Relaxed structures: Pbca ZnAs(001) on Cmc21 Gd3GaO6(110)

1 cell of ZnAs(001) on 1 of Gd3GaO6(110), with [100] along [001]; the film is strained by −1.0% and −3.8% in the plane and +1.8% along its normal. The learned potential PET-MAD placed the film on the substrate, for up to three pairs of terminations. DFT then relaxed up to 6 Å on each side of the interface, with the rest of the substrate held and the rest of the film rigid, and the same atoms of each slab alone.

The interface (24 As, 6 Ga, 18 Gd, 36 O and 24 Zn atoms), relaxed in r2SCAN+rVV10:
108
Lattice="5.4484 0 0 0 7.1407 0 0 0 56" pbc="T T F"
O 1.18 6.855 6.843
O 1.304 2.862 7.094
Gd 0.459 4.82 7.121
Ga 0.491 1.279 7.575
O 4.146 1.398 7.894
O 4.213 4.799 8.364
Gd 2.949 6.745 8.47
O 1.555 4.996 8.929
Gd 2.767 3.044 9
O 1.464 1.11 9.245
O 4.154 6.877 10.351
Gd 0.008 4.856 10.531
O 4.22 2.964 10.734
O 1.492 3.222 11.021
Gd 0.26 1.367 11.133
O 1.312 6.468 11.742
Ga 3.138 6.652 11.88
O 4.097 5.167 12.491
Gd 2.968 3.183 12.612
O 3.892 0.855 12.952
O 1.168 1.53 13.49
Gd 0.243 6.341 13.83
O 1.372 4.358 13.951
Ga 0.413 2.873 14.562
O 4.043 3.081 14.728
Gd 2.968 1.04 15.298
O 4.209 6.309 15.48
O 1.485 6.579 15.696
Gd 2.716 4.657 15.985
O 1.372 2.607 16.146
O 4.097 1.363 17.259
Gd 5.44 6.453 17.419
O 4.209 4.531 17.708
O 1.485 4.802 17.924
Gd 0.243 2.929 18.106
O 1.318 0.888 18.676
Ga 3.138 1.097 18.843
O 4.097 6.752 19.453
Gd 2.968 4.769 19.574
O 3.892 2.44 19.914
O 1.168 3.115 20.452
Gd 0.243 0.786 20.792
O 1.372 5.944 20.913
Ga 0.414 4.463 21.51
O 4.046 4.657 21.701
Gd 2.968 2.627 22.307
O 4.22 0.765 22.445
O 1.506 0.994 22.642
Gd 2.735 6.236 22.937
O 1.357 4.235 23.094
O 4.156 2.89 24.267
Gd 0.053 0.925 24.381
O 4.243 6.142 24.651
O 1.518 6.36 24.953
Gd 0.234 4.422 25.079
O 1.425 2.486 25.4
Ga 3.167 2.623 25.861
O 4.246 1.172 26.47
Gd 3.024 6.413 26.454
O 3.619 4.247 26.657
Zn 5.192 0.686 28.177
As 0.633 5.489 28.276
As 1.848 1.843 28.427
Zn 2.778 4.004 28.442
As 3.379 0.837 29.974
As 4.66 4.475 29.96
Zn 0.166 2.25 30.233
Zn 2.321 5.819 30.2
Zn 2.873 2.21 31.976
Zn 5.16 5.803 31.975
As 0.669 0.884 32.232
As 1.921 4.445 32.223
As 4.629 1.951 33.785
As 3.403 5.527 33.786
Zn 2.431 0.609 34.015
Zn 0.146 4.176 34.021
Zn 5.156 0.611 35.811
Zn 2.869 4.18 35.807
As 1.904 1.956 36.039
As 0.678 5.529 36.042
As 3.402 0.912 37.617
As 4.624 4.484 37.616
Zn 0.151 2.264 37.852
Zn 2.43 5.83 37.856
Zn 2.877 2.26 39.639
Zn 5.154 5.827 39.638
As 0.678 0.909 39.87
As 1.901 4.48 39.877
As 4.629 1.951 41.451
As 3.403 5.527 41.452
Zn 2.431 0.609 41.681
Zn 0.146 4.176 41.687
Zn 5.156 0.611 43.477
Zn 2.869 4.18 43.473
As 1.904 1.956 43.705
As 0.678 5.529 43.708
As 3.413 0.896 45.259
As 4.613 4.467 45.257
Zn 0.188 2.255 45.523
Zn 2.395 5.822 45.524
Zn 3.087 2.355 47.25
Zn 4.942 5.921 47.25
As 0.65 0.867 47.519
As 1.925 4.439 47.524
Zn 2.714 0.389 48.734
Zn 5.313 3.96 48.745
As 4.668 1.772 49.264
As 3.358 5.343 49.271

The strained slab of Pbca ZnAs(001) alone (24 As and 24 Zn atoms), relaxed in r2SCAN+rVV10:
48
Lattice="5.4484 0 0 0 7.1407 0 0 0 34.56" pbc="T T F"
As 1.974 1.761 6.76
As 0.623 5.33 6.761
Zn 0.022 0.381 7.307
Zn 2.574 3.952 7.309
As 3.396 0.852 8.505
As 4.648 4.423 8.506
Zn 0.389 2.352 8.773
Zn 2.205 5.922 8.776
Zn 2.923 2.22 10.492
Zn 5.128 5.788 10.493
As 0.694 0.864 10.765
As 1.907 4.435 10.769
As 4.639 1.937 12.316
As 3.413 5.512 12.317
Zn 2.44 0.594 12.545
Zn 0.156 4.161 12.551
Zn 5.166 0.596 14.341
Zn 2.879 4.165 14.337
As 1.914 1.942 14.569
As 0.688 5.514 14.572
As 3.412 0.897 16.148
As 4.634 4.469 16.147
Zn 0.161 2.249 16.383
Zn 2.44 5.815 16.386
Zn 2.887 2.245 18.169
Zn 5.164 5.812 18.169
As 0.688 0.894 18.401
As 1.911 4.465 18.407
As 4.639 1.937 19.982
As 3.413 5.512 19.983
Zn 2.44 0.594 20.212
Zn 0.156 4.161 20.218
Zn 5.166 0.596 22.008
Zn 2.879 4.165 22.004
As 1.914 1.942 22.236
As 0.688 5.514 22.239
As 3.423 0.881 23.789
As 4.623 4.452 23.788
Zn 0.198 2.241 24.054
Zn 2.404 5.807 24.055
Zn 3.096 2.341 25.781
Zn 4.952 5.907 25.781
As 0.659 0.853 26.049
As 1.935 4.424 26.054
Zn 2.723 0.374 27.265
Zn 5.323 3.945 27.276
As 4.678 1.758 27.795
As 3.368 5.329 27.802
